Relaxed crystal structures

Cu2ZnSiSe4 (Pmn21), relaxed in r2SCAN+rVV10:
{"group": "Pmn2_1", "cell": {"a": 7.7, "b": 6.738, "c": 6.428}, "sites": [["Cu", "4b", 0.2476, 0.1735, 0], ["Zn", "2a", 0, 0.3481, 0.4891], ["Si", "2a", 0, 0.6689, 0.9893], ["Se", "2a", 0, 0.3488, 0.8714], ["Se", "2a", 0, 0.6815, 0.3469], ["Se", "4b", 0.2405, 0.8378, 0.8696]]}

Cu2ZnSiSe4 (Pc), relaxed in r2SCAN+rVV10:
{"group": "Pn", "cell": {"a": 7.76, "b": 6.698, "c": 6.422, "beta": 89.97}, "sites": [["Cu", "2a", 0.2476, 0.1705, 0], ["Zn", "2a", 0.7528, 0.1758, 0.9946], ["Cu", "2a", -0.001, 0.3455, 0.4932], ["Si", "2a", -0.0002, 0.673, 0.9905], ["Se", "2a", 0.0053, 0.3521, 0.8661], ["Se", "2a", -0.0052, 0.6749, 0.3485], ["Se", "2a", 0.2446, 0.8323, 0.8762], ["Se", "2a", 0.7547, 0.8287, 0.8705]]}
